Relaxed point defects in Cu2MgSiS4 (Pmn21)

Each is one defect in a periodic cell, named by the atoms that it adds and removes. Nearby atoms may have rearranged, and its site needn't be the most stable one. Unless it was free, the lattice is the bulk crystal's, which may come from another functional.

One S vacancy (Cu16Mg8S31Si8, charge +2), relaxed in r2SCAN:
63
Lattice="7.542 6.4062 -6.1705 7.542 -6.4062 -6.1705 -7.542 6.4062 -6.1705" pbc="T T T"
S 7.544 5.509 -16.116
Cu 5.814 4.137 -15.394
Cu 9.275 4.136 -15.395
S 7.546 1.363 -13.252
S 2.112 4.17 -13.108
S 5.518 4.262 -13.095
S 9.571 4.263 -13.096
S 2.045 10.682 -13.122
S 3.777 7.312 -13.009
S 3.818 0.889 -12.923
S 11.27 0.889 -12.925
Si 3.775 5.281 -12.369
Cu 1.935 8.512 -12.409
Cu 1.922 2.005 -12.32
Cu 5.652 2.115 -12.25
Mg 7.545 5.436 -12.317
Cu 9.44 2.118 -12.248
S 3.703 -1.307 -10.172
S 11.386 -1.308 -10.171
S 3.749 5.231 -10.222
S -1.717 2.102 -10.061
S 1.72 2.102 -10.06
S -1.757 8.443 -10.141
S 1.761 8.441 -10.141
S 5.796 2.203 -9.997
S 9.293 2.203 -9.995
S 7.544 -0.853 -9.863
S 7.544 5.513 -9.874
Mg 3.777 0.963 -9.3
Mg 11.312 0.962 -9.3
Si 7.544 1.239 -9.265
Cu 5.63 -2.09 -9.222
Cu 9.458 -2.088 -9.223
Si 0.002 1.128 -9.236
Cu 5.628 4.388 -9.222
Cu 9.461 4.389 -9.223
Mg -3.834 7.422 -9.183
Mg 3.838 7.422 -9.184
Cu -2.349 3.964 -9.066
Cu 2.353 3.965 -9.067
Si 0.004 8.549 -9.023
S 7.545 -5.11 -7.138
Mg 7.544 -1.127 -7.15
S 0.003 1.258 -7.116
S 7.546 1.264 -7.125
S 5.5 4.275 -6.951
S 5.434 -2.236 -6.937
S -2.035 4.248 -6.896
S 2.04 4.248 -6.898
S 3.769 0.906 -6.839
Cu 5.625 -4.402 -6.151
Si 3.772 -1.124 -6.198
Cu 5.613 2.104 -6.24
Mg 0.003 5.438 -6.212
Mg 7.544 5.456 -6.241
Cu -1.901 2.061 -6.134
Cu 1.906 2.062 -6.133
Si -3.781 5.252 -6.14
Si 3.785 5.253 -6.139
S 3.798 -1.175 -4.051
S -1.718 2.165 -3.868
S 1.723 2.167 -3.867
Si 0.002 1.155 -3.1

One S vacancy (Cu16Mg8S31Si8, charge -1, atomic moments summing to 0.6 μB), loosely relaxed in r2SCAN:
63
Lattice="7.542 6.4062 -6.1705 7.542 -6.4062 -6.1705 -7.542 6.4062 -6.1705" pbc="T T T"
S 7.539 5.479 -16.116
Cu 5.692 4.325 -15.387
Cu 9.389 4.326 -15.39
Mg 3.8 7.411 -15.435
S 7.54 1.227 -13.307
S 2.103 4.267 -13.102
S 5.61 4.332 -13.08
S 9.477 4.329 -13.084
S 2.065 10.646 -13.115
S 3.812 0.88 -12.981
S 11.266 0.882 -12.993
S 3.946 7.343 -12.963
Mg 7.551 5.952 -12.457
Si 3.845 5.292 -12.355
Cu 1.927 2.066 -12.283
Cu 5.668 2.135 -12.314
Cu 9.413 2.132 -12.314
Cu 1.983 8.442 -12.341
S 3.776 -1.261 -10.208
S 11.308 -1.256 -10.209
S 3.777 5.159 -10.213
S -1.72 2.136 -10.021
S 1.698 2.133 -10.004
S 5.808 2.146 -10.013
S 9.269 2.147 -10.014
S -1.731 8.549 -10.037
S 1.728 8.549 -10.037
S 7.542 -0.905 -9.897
S -0.001 5.494 -9.917
S 7.541 5.514 -9.931
Mg 3.729 1.004 -9.272
Si 7.539 1.137 -9.26
Mg 3.785 7.406 -9.289
Si -0.001 7.534 -9.279
Cu 5.669 -2.103 -9.216
Cu 9.417 -2.097 -9.211
Cu -1.877 4.298 -9.243
Cu 1.874 4.297 -9.237
Cu 5.684 4.337 -9.224
Cu 9.397 4.337 -9.225
Si -0.018 1.1 -9.042
S 7.539 -5.14 -7.115
S 7.539 1.245 -7.11
S 5.436 -2.133 -6.937
S -2.006 4.183 -6.945
S 2.012 4.183 -6.94
S 5.477 4.241 -6.943
S 3.587 0.943 -6.795
Si 3.694 -1.112 -6.183
Mg 7.542 -1.027 -6.208
Cu -1.239 1.989 -6.241
Cu 1.341 1.962 -6.227
Cu 5.555 2.038 -6.17
Si -3.734 5.227 -6.179
Si 3.737 5.233 -6.18
Mg 0.003 5.38 -6.202
Mg 7.542 5.411 -6.192
Cu 5.604 -4.337 -6.129
S 3.761 -1.245 -4.043
S -1.708 2.148 -3.88
S 1.721 2.148 -3.858
Mg 3.764 0.996 -3.104
Si 0.002 1.132 -3.081

One Si vacancy (Cu16Mg8S32Si7, charge -4), relaxed in r2SCAN:
63
Lattice="7.542 6.4062 -6.1705 7.542 -6.4062 -6.1705 -7.542 6.4062 -6.1705" pbc="T T T"
S 7.543 5.258 -15.957
Mg 3.876 7.489 -15.486
Cu 5.628 4.178 -15.432
Cu 9.462 4.186 -15.429
Mg 7.542 5.739 -13.578
S 7.545 1.165 -13.281
S 2.055 4.297 -13.112
S 5.497 4.254 -13.12
S 9.591 4.254 -13.12
S 1.976 10.723 -13.076
S 3.795 0.91 -13.01
S 11.292 0.909 -13.011
S 3.78 7.326 -12.983
Si 3.797 5.291 -12.353
Cu 5.669 2.095 -12.291
Cu 9.419 2.097 -12.29
Mg 0.001 5.342 -12.27
Cu 1.892 8.505 -12.34
Cu 1.969 2.124 -12.235
Mg 0.001 11.982 -12.103
S 3.774 -1.223 -10.203
S 11.316 -1.224 -10.203
S 3.813 5.163 -10.221
S 7.543 -0.891 -9.976
S -1.757 2.121 -10.045
S 1.76 2.119 -10.044
S 5.827 2.168 -10
S 9.261 2.167 -9.999
S 7.543 5.566 -9.996
S -1.739 8.424 -10.046
S 1.742 8.427 -10.043
S 0.003 5.403 -9.818
Mg 3.67 1.084 -9.316
Si 7.544 1.134 -9.283
Mg 3.806 7.366 -9.276
Si 0.002 7.451 -9.26
Cu 5.68 -2.021 -9.212
Cu 9.408 -2.02 -9.215
Cu -1.947 4.184 -9.241
Cu 1.95 4.184 -9.243
Cu 5.75 4.389 -9.203
Cu 9.337 4.39 -9.204
S 7.544 -5.095 -7.087
S 7.544 1.187 -7.133
S 0.002 1.598 -7.052
S 5.488 -2.109 -6.939
S -2.137 4.214 -6.933
S 2.141 4.213 -6.935
S 5.569 4.317 -6.905
S 3.763 0.921 -6.814
Mg 0.002 5.231 -6.299
Si 3.747 -1.113 -6.181
Cu 5.653 2.098 -6.173
Si -3.791 5.288 -6.171
Si 3.793 5.288 -6.17
Cu 5.579 -4.29 -6.068
Cu -1.883 2.015 -5.984
Cu 1.885 2.018 -5.983
S 3.733 -1.242 -4.049
S -1.74 2.188 -3.74
S 1.741 2.188 -3.738
Mg 3.739 0.96 -3.104
Si 0 1.107 -3.046

One Si vacancy (Cu16Mg8S32Si7, charge -3, atomic moments summing to 0.8 μB), relaxed in r2SCAN:
63
Lattice="7.542 6.4062 -6.1705 7.542 -6.4062 -6.1705 -7.542 6.4062 -6.1705" pbc="T T T"
S 7.544 5.327 -15.959
Mg 3.9 7.468 -15.478
Cu 5.652 4.208 -15.434
Cu 9.437 4.21 -15.434
Mg 7.544 5.711 -13.542
S 7.544 1.186 -13.274
S 5.494 4.245 -13.119
S 9.594 4.245 -13.12
S 2.046 4.285 -13.1
S 1.994 10.701 -13.087
S 3.777 0.913 -12.987
S 11.307 0.912 -12.989
S 3.794 7.316 -12.984
Si 3.797 5.278 -12.355
Cu 5.666 2.089 -12.284
Cu 9.421 2.091 -12.284
Mg 0.001 5.374 -12.284
Cu 1.906 8.491 -12.337
Cu 1.914 2.083 -12.234
Mg 0.001 11.898 -12.127
S 3.771 -1.231 -10.199
S 11.317 -1.231 -10.199
S 3.818 5.164 -10.215
S -1.739 2.177 -10.055
S 1.741 2.178 -10.05
S 7.544 -0.895 -9.953
S 5.811 2.156 -9.993
S 9.275 2.156 -9.993
S 7.543 5.552 -10.021
S -1.737 8.448 -10.039
S 1.741 8.449 -10.039
S 0.002 5.437 -9.829
Mg 3.645 1.061 -9.304
Si 7.543 1.137 -9.278
Cu -1.95 4.233 -9.261
Cu 1.954 4.234 -9.26
Mg 3.799 7.375 -9.263
Si 0.002 7.48 -9.251
Cu 5.678 -2.032 -9.206
Cu 9.41 -2.031 -9.206
Cu 5.757 4.379 -9.213
Cu 9.33 4.38 -9.214
S 7.543 -5.146 -7.101
S 7.544 1.206 -7.128
S 0.003 1.595 -7.106
S 5.498 -2.12 -6.931
S -2.123 4.227 -6.934
S 2.126 4.226 -6.933
S 5.552 4.295 -6.915
S 3.752 0.911 -6.812
Mg 0.002 5.268 -6.268
Si 3.749 -1.128 -6.184
Cu 5.64 2.085 -6.167
Si -3.792 5.281 -6.165
Si 3.795 5.28 -6.165
Cu 5.627 -4.324 -6.067
Cu -1.864 2.015 -6.003
Cu 1.866 2.013 -5.999
S 3.728 -1.243 -4.044
S -1.735 2.18 -3.748
S 1.74 2.18 -3.745
Mg 3.747 0.968 -3.091
Si 0.002 1.091 -3.072

One interstitial S atom (Cu16Mg8S33Si8, charge -2), loosely relaxed in r2SCAN:
65
Lattice="7.542 6.4062 -6.1705 7.542 -6.4062 -6.1705 -7.542 6.4062 -6.1705" pbc="T T T"
S 7.417 5.582 -16.046
Cu 5.601 4.291 -15.295
Cu 9.304 4.646 -15.222
S 4.31 7.124 -13.587
S 2.046 4.135 -13.177
S 7.426 1.188 -13.116
Cu 2.475 8.444 -13.075
S 2.046 10.626 -13.097
S 3.715 0.854 -12.959
S 11.306 0.864 -13.032
S 5.432 4.203 -13.041
S 9.618 4.33 -12.997
Cu 9.421 2.079 -12.369
Mg 7.442 5.404 -12.413
Cu 1.839 2.025 -12.317
Cu 5.525 2.091 -12.269
Si 3.621 5.406 -12.294
Mg 0.018 11.775 -12.318
Mg 0.275 5.57 -12.201
S 2.284 6.912 -11.477
S 11.29 -1.291 -10.257
S 3.731 -1.263 -10.157
S 9.159 2.147 -10.111
S -1.689 2.294 -10.105
S 3.953 4.864 -10.13
S 5.737 2.064 -10.026
S 1.697 2.164 -10.036
S -1.792 8.543 -9.972
S 7.507 -0.998 -9.94
S 7.555 5.465 -9.934
Mg 11.305 1.059 -9.687
S -0.045 5.543 -9.71
S 1.551 8.85 -9.513
Mg 3.508 7.219 -9.422
Cu 9.395 -2.126 -9.253
Si 7.457 1.052 -9.34
Si -0.05 1.212 -9.26
Cu 5.627 -2.152 -9.173
Mg 3.699 0.988 -9.231
Cu 9.412 4.288 -9.211
Cu 1.912 4.376 -9.237
Cu 5.825 4.194 -9.142
Cu -1.902 4.377 -9.114
Si -0.057 7.62 -9.082
S 7.55 1.285 -7.271
S 7.491 -5.226 -7.144
S 0.078 1.283 -7.123
S 2.075 4.211 -6.958
S 5.598 -2.058 -6.871
S -2.075 4.208 -6.859
S 5.545 4.211 -6.893
S 3.832 0.919 -6.772
Cu 5.613 -4.275 -6.214
Si 3.791 5.227 -6.202
Mg 0.006 5.32 -6.211
Si 3.835 -1.112 -6.114
Cu -1.886 2.026 -6.104
Cu 5.737 2.034 -6.095
Cu 1.965 2.06 -6.127
Si -3.79 5.24 -6.131
S 3.771 -1.237 -3.976
S 1.651 2.11 -3.866
S -1.846 2.061 -3.832
Mg 3.707 1.011 -3.062
Si -0.079 1.083 -3.113

One interstitial S atom (Cu16Mg8S33Si8, charge -1, atomic moments summing to 0.8 μB), loosely relaxed in r2SCAN:
65
Lattice="7.542 6.4062 -6.1705 7.542 -6.4062 -6.1705 -7.542 6.4062 -6.1705" pbc="T T T"
S 7.448 5.578 -16.058
Cu 5.618 4.332 -15.309
Cu 9.32 4.617 -15.221
S 4.181 7.212 -13.536
S 2.055 4.109 -13.18
S 7.438 1.201 -13.115
S 5.445 4.245 -13.053
Cu 2.256 8.352 -13.086
S 2.047 10.631 -13.095
S 3.731 0.85 -12.96
S 11.305 0.867 -13.012
S 9.624 4.308 -12.996
Mg 7.483 5.402 -12.392
Cu 1.852 1.999 -12.314
Cu 5.533 2.113 -12.278
Cu 9.424 2.076 -12.339
Si 3.638 5.35 -12.302
Mg 0.011 11.793 -12.331
Mg 0.222 5.499 -12.228
S 2.279 6.846 -11.491
S 11.287 -1.307 -10.252
S 3.738 -1.265 -10.158
S 9.189 2.15 -10.067
S -1.668 2.285 -10.099
S 3.949 4.897 -10.132
S 5.757 2.081 -10.025
S 1.719 2.175 -10.034
S 7.513 -0.981 -9.923
S 7.555 5.467 -9.922
S -1.79 8.565 -9.949
Mg 11.346 1.036 -9.733
S -0.05 5.558 -9.728
S 1.569 8.831 -9.553
Mg 3.556 7.267 -9.398
Cu 9.391 -2.132 -9.253
Si 7.474 1.065 -9.332
Si -0.019 1.207 -9.272
Cu 5.63 -2.147 -9.18
Mg 3.717 0.985 -9.234
Cu 9.419 4.309 -9.21
Cu 1.907 4.406 -9.248
Cu 5.816 4.202 -9.138
Cu -1.893 4.366 -9.124
Si -0.056 7.629 -9.082
S 7.509 1.277 -7.233
S 7.494 -5.21 -7.147
S 0.065 1.265 -7.134
S 2.069 4.216 -6.964
S 5.587 -2.076 -6.88
S -2.067 4.203 -6.868
S 5.539 4.215 -6.892
S 3.824 0.913 -6.773
Cu 5.615 -4.284 -6.201
Si 3.785 5.226 -6.201
Mg 0.006 5.327 -6.199
Si 3.833 -1.118 -6.115
Cu -1.867 2.015 -6.126
Cu 1.95 2.063 -6.138
Cu 5.694 2.059 -6.063
Si -3.773 5.237 -6.127
S 3.78 -1.234 -3.978
S 1.653 2.112 -3.875
S -1.832 2.072 -3.847
Mg 3.706 1.015 -3.065
Si -0.071 1.092 -3.113

One interstitial Mg atom (Cu16Mg9S32Si8, charge +2), relaxed in r2SCAN:
65
Lattice="7.542 6.4062 -6.1705 7.542 -6.4062 -6.1705 -7.542 6.4062 -6.1705" pbc="T T T"
S 7.561 5.432 -16.055
Cu 5.65 4.317 -15.4
Cu 9.473 4.318 -15.399
S 7.562 1.235 -13.326
S 5.45 4.252 -13.129
S 9.67 4.25 -13.129
S 2.113 10.679 -13.111
S 3.875 0.879 -13.015
S 11.252 0.88 -13.013
S 1.93 4.273 -13.04
S 3.776 7.288 -12.991
Cu 2.016 1.91 -12.34
Cu 5.694 2.112 -12.346
Cu 9.431 2.108 -12.346
Si 3.753 5.259 -12.318
Mg 7.561 5.318 -12.338
Cu 1.978 8.508 -12.307
Mg 0.029 3.315 -11.387
S 3.824 -1.256 -10.204
S 11.296 -1.255 -10.202
S 3.749 5.143 -10.194
S 5.821 2.235 -10.089
S 9.302 2.232 -10.089
S -1.684 2.103 -10.002
S 1.728 2.097 -9.998
S 0.017 5.515 -10.018
S -1.709 8.563 -10.046
S 1.747 8.564 -10.046
S 7.559 5.517 -9.874
S 7.558 -0.808 -9.844
Mg 3.891 0.974 -9.276
Mg 11.238 0.978 -9.279
Si 7.561 1.273 -9.335
Mg 3.791 7.404 -9.299
Si 0.02 7.584 -9.281
Cu 5.729 -2.059 -9.183
Cu 9.388 -2.058 -9.183
Si 0.018 1.012 -9.178
Cu -1.813 4.323 -9.199
Cu 1.842 4.319 -9.204
Cu 5.667 4.375 -9.211
Cu 9.449 4.372 -9.211
S 7.558 1.632 -7.227
S 7.56 -5.188 -7.088
S 0.02 1.187 -7.07
S 5.646 -2.131 -6.869
S -1.983 4.221 -6.927
S 2.019 4.226 -6.927
S 5.466 4.274 -6.94
S 3.801 0.882 -6.819
Mg 7.564 -0.52 -6.384
Cu 5.56 -4.452 -6.188
Si -3.703 5.253 -6.175
Si 3.742 5.253 -6.173
Mg 7.56 5.33 -6.188
Si 3.824 -1.146 -6.146
Cu -1.89 2.055 -6.112
Cu 1.928 2.057 -6.111
Cu 5.601 2.101 -6.137
Mg 0.018 5.422 -6.138
S 3.825 -1.264 -4.021
S -1.703 2.182 -3.827
S 1.74 2.183 -3.827
Mg 3.787 0.998 -3.13
Si 0.019 1.153 -3.104

One interstitial Mg atom (Cu16Mg9S32Si8, charge +1, atomic moments summing to 0.4 μB), loosely relaxed in r2SCAN:
65
Lattice="7.542 6.4062 -6.1705 7.542 -6.4062 -6.1705 -7.542 6.4062 -6.1705" pbc="T T T"
S 7.559 5.442 -16.067
Cu 5.658 4.318 -15.398
Cu 9.461 4.322 -15.399
S 7.561 1.257 -13.274
S 5.541 4.258 -13.125
S 9.578 4.259 -13.126
S 2.108 10.672 -13.111
S 3.879 0.88 -13.023
S 11.246 0.881 -13.023
S 1.994 4.276 -13.042
S 3.8 7.312 -12.985
Cu 2.034 1.941 -12.364
Si 3.81 5.258 -12.369
Cu 5.684 2.116 -12.321
Cu 9.441 2.115 -12.322
Mg 7.56 5.366 -12.319
Cu 1.98 8.496 -12.289
Mg 0.024 3.285 -11.406
S 3.822 -1.255 -10.208
S 11.298 -1.256 -10.206
S 3.775 5.147 -10.226
S 5.821 2.221 -10.061
S 9.302 2.22 -10.062
S -1.696 2.098 -10.004
S 1.737 2.095 -10.002
S 0.019 5.512 -10.048
S -1.708 8.568 -10.033
S 1.747 8.57 -10.032
S 7.559 -0.825 -9.851
S 7.56 5.521 -9.866
Mg 3.878 0.969 -9.261
Mg 11.247 0.971 -9.263
Si 7.561 1.249 -9.313
Mg 3.782 7.395 -9.316
Cu 5.72 -2.06 -9.168
Cu 9.397 -2.06 -9.169
Si 0.018 1.023 -9.186
Cu -1.824 4.34 -9.224
Cu 1.862 4.34 -9.226
Cu 5.667 4.374 -9.21
Cu 9.451 4.373 -9.212
Si 0.02 7.57 -9.241
S 7.561 1.547 -7.197
S 7.56 -5.201 -7.086
S 0.019 1.217 -7.08
S 5.583 -2.129 -6.871
S -1.983 4.241 -6.943
S 2.023 4.241 -6.944
S 5.471 4.266 -6.939
S 3.778 0.907 -6.814
Mg 7.56 -0.64 -6.37
Cu 5.542 -4.442 -6.204
Si 3.766 -1.147 -6.196
Si -3.708 5.256 -6.179
Si 3.746 5.257 -6.177
Mg 7.56 5.326 -6.192
Cu -1.884 2.082 -6.105
Cu 1.919 2.083 -6.103
Cu 5.601 2.088 -6.121
Mg 0.02 5.435 -6.149
S 3.804 -1.261 -4.054
S -1.705 2.18 -3.823
S 1.742 2.18 -3.822
Mg 3.799 0.989 -3.146
Si 0.018 1.154 -3.095

One interstitial Si atom (Cu16Mg8S32Si9, charge +4), loosely relaxed in r2SCAN:
65
Lattice="7.542 6.4062 -6.1705 7.542 -6.4062 -6.1705 -7.542 6.4062 -6.1705" pbc="T T T"
S 7.544 5.533 -16.248
Cu 9.432 4.311 -15.395
Cu 5.489 4.194 -15.349
S 7.595 1.273 -13.303
S 3.922 0.929 -13.084
S 2.055 4.129 -13.089
S 9.582 4.25 -13.114
S 5.532 4.279 -13.118
S 11.327 0.876 -12.98
S 3.723 7.267 -12.991
S 2.107 10.68 -13.032
Cu 1.96 1.881 -12.357
Cu 5.721 2.113 -12.357
Cu 9.482 2.085 -12.301
Si 3.764 5.224 -12.35
Mg 7.565 5.346 -12.256
Cu 1.936 8.523 -12.295
Si 1.852 -0.09 -10.978
S 3.758 -1.079 -10.253
S 11.294 -1.225 -10.201
S 3.78 5.097 -10.219
S 5.922 2.218 -10.084
S -1.662 8.581 -10.06
S 1.794 1.949 -9.958
S -1.714 2.191 -10.019
S 9.316 2.212 -10.022
S 1.779 8.565 -10.02
S 7.546 -0.857 -9.885
S -0.005 5.536 -9.94
S 7.533 5.566 -9.779
Mg 11.313 1.016 -9.276
Si 7.608 1.192 -9.257
Mg 3.793 7.356 -9.265
Si 0.036 7.567 -9.265
Cu 5.767 -2.071 -9.167
Cu 9.397 -2.069 -9.182
Si -0.121 1.14 -9.16
Cu -1.833 4.349 -9.231
Cu 5.661 4.329 -9.218
Cu 9.407 4.343 -9.151
Cu 1.888 4.66 -9.123
Mg 4.074 1.162 -9.008
S 7.484 -5.07 -7.133
S -0.023 1.19 -7.068
S 7.585 1.285 -7.122
S 5.366 4.12 -6.962
S -1.953 4.188 -6.951
Mg 7.398 5.342 -6.994
S 5.473 -2.14 -6.921
S 1.999 4.248 -6.936
S 3.734 0.901 -6.671
Si -3.607 5.283 -6.325
Mg 7.56 -0.991 -6.23
Cu 1.853 2.107 -6.153
Si 3.734 5.251 -6.171
Mg 0.031 5.458 -6.169
Cu 5.584 -4.296 -6.116
Si 3.751 -1.162 -6.133
Cu -1.955 2.001 -6.139
Cu 5.675 1.997 -6.137
S 3.771 -1.277 -3.998
S -1.763 2.208 -3.874
S 1.72 2.217 -3.878
Mg 3.798 1.035 -3.266
Si -0.002 1.263 -3.116

One interstitial Si atom (Cu16Mg8S32Si9, charge +1, atomic moments summing to 0.5 μB), loosely relaxed in r2SCAN:
65
Lattice="7.542 6.4062 -6.1705 7.542 -6.4062 -6.1705 -7.542 6.4062 -6.1705" pbc="T T T"
S 7.544 5.475 -16.096
Cu 5.654 4.348 -15.404
Cu 9.435 4.349 -15.406
S 7.545 1.322 -13.252
S 2.079 4.266 -13.167
S 5.491 4.245 -13.139
S 9.597 4.245 -13.141
S 2.059 10.655 -13.134
S 3.806 0.894 -13.022
S 11.283 0.895 -13.021
S 3.756 7.307 -12.982
Cu 1.959 2.04 -12.398
Si 3.794 5.266 -12.359
Mg 7.544 5.338 -12.407
Cu 5.63 2.101 -12.301
Cu 9.46 2.103 -12.3
Cu 1.904 8.498 -12.295
Si 0.003 3.031 -11.424
S 3.784 -1.262 -10.242
S 11.305 -1.26 -10.241
S 3.759 5.135 -10.226
S 5.821 2.172 -10.038
S 9.266 2.172 -10.038
S 7.543 5.436 -9.982
S -1.733 8.605 -10.025
S 1.737 8.604 -10.024
S 7.544 -0.885 -9.907
S -1.754 2.123 -9.907
S 1.757 2.124 -9.906
S 0.001 5.632 -9.881
Cu 5.687 -2.107 -9.27
Cu 9.402 -2.105 -9.271
Si 7.544 1.16 -9.28
Mg 3.766 7.397 -9.323
Mg 3.892 0.93 -9.246
Mg 11.196 0.932 -9.245
Si 0.002 1.04 -9.179
Cu 5.661 4.335 -9.233
Cu 9.427 4.337 -9.235
Cu -1.817 4.367 -9.244
Cu 1.821 4.369 -9.246
Si 0.002 7.653 -9.211
S 7.545 -5.219 -7.256
S 0.003 1.215 -7.079
S 7.544 1.313 -7.145
S 5.466 -2.14 -6.996
S 5.487 4.249 -6.962
S -2.023 4.267 -6.957
S 2.028 4.267 -6.959
S 3.789 0.901 -6.812
Cu 5.588 -4.366 -6.227
Si 3.752 -1.14 -6.188
Mg 7.543 -0.888 -6.183
Cu -1.92 2.097 -6.186
Cu 1.924 2.1 -6.184
Si -3.761 5.257 -6.206
Si 3.765 5.258 -6.205
Mg 7.544 5.379 -6.23
Mg 0.003 5.458 -6.199
Cu 5.642 2.091 -6.126
S 3.789 -1.271 -4.056
S -1.728 2.135 -3.915
S 1.732 2.136 -3.914
Mg 3.781 0.991 -3.153
Si 0.002 1.078 -3.243

S in place of one Cu atom (Cu15Mg8S33Si8, charge +1), loosely relaxed in r2SCAN:
64
Lattice="7.542 6.4062 -6.1705 7.542 -6.4062 -6.1705 -7.542 6.4062 -6.1705" pbc="T T T"
S 7.564 5.514 -16.134
Cu 5.698 4.345 -15.405
Cu 9.409 4.313 -15.422
S 7.598 1.232 -13.326
S 2.025 4.333 -13.155
S 5.463 4.233 -13.13
S 9.58 4.234 -13.15
S 2.024 10.661 -13.145
S 11.302 0.886 -12.987
S 3.746 7.32 -13.036
Cu 5.713 2.048 -12.368
Si 3.772 5.298 -12.361
Mg 7.527 5.328 -12.367
Cu 9.464 2.083 -12.318
Cu 1.894 8.504 -12.337
S 2.332 2.238 -11.522
S 3.744 -1.243 -10.266
S 11.315 -1.26 -10.204
S 3.762 5.2 -10.218
S -1.712 2.161 -10.088
S 5.865 2.174 -10.083
S 1.712 8.563 -10.063
S 9.282 2.168 -10.045
S -1.725 8.578 -10.036
S 7.529 -0.898 -9.895
S -0.033 5.506 -9.936
S 7.51 5.492 -9.937
S 1.761 2.209 -9.578
Cu 5.633 -2.056 -9.25
Mg 3.955 0.938 -9.254
Mg 11.314 1.007 -9.326
Si 7.568 1.157 -9.281
Mg 3.758 7.445 -9.272
Si -0.004 7.553 -9.29
Cu 9.395 -2.12 -9.236
Si -0.125 1.074 -9.208
Cu -1.89 4.306 -9.249
Cu 5.645 4.319 -9.236
Cu 9.386 4.343 -9.248
Cu 1.863 4.494 -9.139
S 7.519 -5.136 -7.226
S -0.036 1.189 -7.092
S 7.536 1.27 -7.146
S 5.47 -2.175 -6.97
S -2.052 4.169 -6.982
S 5.469 4.237 -6.957
S -3.578 7.197 -6.951
S 2.008 4.262 -6.887
S 3.774 0.886 -6.815
Mg 7.516 5.468 -6.293
Cu 5.641 -4.366 -6.21
Si 3.754 -1.166 -6.198
Mg 7.473 -0.971 -6.225
Cu -1.933 2.029 -6.151
Cu 1.899 2.061 -6.172
Si -3.763 5.211 -6.24
Si 3.766 5.261 -6.172
Mg -0.063 5.412 -6.187
Cu 5.641 2.076 -6.137
S 3.754 -1.273 -4.066
S 1.674 2.145 -3.911
S -1.77 2.179 -3.902
Mg 3.732 0.998 -3.216
Si -0.07 1.13 -3.134

S in place of one Mg atom (Cu16Mg7S33Si8, charge -2), loosely relaxed in r2SCAN:
64
Lattice="7.542 6.4062 -6.1705 7.542 -6.4062 -6.1705 -7.542 6.4062 -6.1705" pbc="T T T"
S 7.508 5.492 -16.084
Cu 9.377 4.291 -15.413
Cu 5.618 4.351 -15.409
S 7.563 1.493 -13.174
S 2.199 4.129 -13.202
S 5.572 4.293 -13.128
S 9.552 4.295 -13.133
S 1.999 10.643 -13.096
S 3.839 0.828 -13.043
S 11.342 0.912 -13.014
S 3.72 7.296 -12.994
Cu 1.982 1.944 -12.365
Si 3.835 5.262 -12.362
Cu 5.586 2.131 -12.272
Cu 9.551 2.146 -12.28
Mg 7.568 5.462 -12.347
Cu 1.797 8.429 -12.333
S 0.913 4.942 -11.768
S 3.739 -1.273 -10.205
S 11.273 -1.221 -10.224
S 3.876 5.163 -10.229
S 7.507 -0.843 -10.111
S 1.775 2.038 -10.057
S -1.716 2.142 -10.061
S 5.784 2.184 -10.026
S 9.28 2.176 -10.025
S 1.66 8.52 -10.033
S -1.746 8.598 -10.035
S 7.559 5.534 -9.893
Cu 1.765 4.315 -9.681
Cu 9.304 -1.992 -9.264
Mg 11.309 1.017 -9.283
Si 0.011 1.128 -9.289
Si 7.526 1.151 -9.275
S -0.208 5.538 -9.27
Mg 3.725 7.401 -9.305
Cu 5.693 -2.013 -9.221
Mg 3.819 0.955 -9.232
Cu -2.096 4.218 -9.185
Cu 5.719 4.338 -9.19
Cu 9.404 4.323 -9.207
Si -0.071 7.607 -9.119
S 7.506 1.192 -7.211
S 7.542 -5.12 -7.129
S -0.003 1.28 -7.148
S 5.48 -2.08 -6.967
S 2.105 4.264 -7.04
S -2.121 4.143 -6.882
S 5.52 4.259 -6.916
S 3.745 0.928 -6.796
Mg -0.018 5.494 -6.548
Cu 5.629 -4.21 -6.183
Si 3.787 -1.149 -6.239
Cu 5.68 2.056 -6.181
Cu 1.888 2.151 -6.153
Si -3.801 5.214 -6.167
Si 3.767 5.272 -6.204
Mg 7.537 5.445 -6.2
Cu -1.934 1.985 -6.099
S 3.709 -1.233 -4.078
S 1.709 2.193 -3.864
S -1.74 2.166 -3.837
Mg 3.774 0.996 -3.167
Si -0.006 1.167 -3.093
